Relaxed crystal structures

Ti5TaC3 (C2/m), relaxed in r2SCAN:
{"group": "C2/m", "cell": {"a": 9.509, "b": 7.107, "c": 7.805, "beta": 115.04}, "sites": [["Ti", "4g", 0, 0.2995, 0], ["Ti", "4i", 0.2333, 0, 0.0289], ["Ti", "4i", 0.432, 0, 0.6343], ["Ti", "8j", 0.1689, 0.2018, 0.6692], ["Ta", "4i", 0.0989, 0, 0.3006], ["C", "2a", 0, 0, 0], ["C", "2c", 0, 0, 0.5], ["C", "4i", 0.3343, 0, 0.8348], ["C", "4i", 0.3361, 0, 0.332]]}

Ti2CS2 (P-3m1), relaxed in r2SCAN:
{"group": "P-3m1", "cell": {"a": 3.212, "c": 8.806}, "sites": [["C", "1a", 0, 0, 0], ["Ti", "2d", "1/3", "2/3", 0.1383], ["S", "2d", "1/3", "2/3", 0.6902]]}

Ti5C4N (I4/m), relaxed in r2SCAN:
{"group": "I4/m", "cell": {"a": 6.811, "c": 4.305}, "sites": [["N", "2a", 0, 0, 0], ["C", "8h", 0.2009, 0.4005, 0], ["Ti", "2b", 0, 0, 0.5], ["Ti", "8h", 0.2999, 0.1005, 0]]}

Ti3TaC4 (R-3m), relaxed in r2SCAN:
{"group": "R-3m", "cell": {"a": 3.091, "c": 30.169}, "sites": [["Ta", "3a", 0, 0, 0], ["Ti", "3b", 0, 0, 0.5], ["Ti", "6c", 0, 0, 0.2482], ["C", "6c", 0, 0, 0.1253], ["C", "6c", 0, 0, 0.3758]]}

Ti5C4N (C2/m), relaxed in r2SCAN:
{"group": "C2/m", "cell": {"a": 10.105, "b": 3.046, "c": 7.46, "beta": 119.5}, "sites": [["N", "2a", 0, 0, 0], ["C", "4i", 0.2001, 0, 0.802], ["C", "4i", 0.4, 0, 0.6012], ["Ti", "2c", 0, 0, 0.5], ["Ti", "4i", 0.1991, 0, 0.2996], ["Ti", "4i", 0.3996, 0, 0.1011]]}

Ti5C4N (Cmcm), relaxed in r2SCAN:
{"group": "Cmcm", "cell": {"a": 4.307, "b": 21.543, "c": 4.304}, "sites": [["N", "4c", 0, 0.15, 0.25], ["C", "4c", 0, 0.3495, 0.25], ["C", "4c", 0, 0.5507, 0.25], ["C", "4c", 0, 0.7501, 0.25], ["C", "4c", 0, 0.9498, 0.25], ["Ti", "4c", 0, 0.05, 0.25], ["Ti", "4c", 0, 0.2502, 0.25], ["Ti", "4c", 0, 0.4499, 0.25], ["Ti", "4c", 0, 0.6497, 0.25], ["Ti", "4c", 0, 0.8502, 0.25]]}
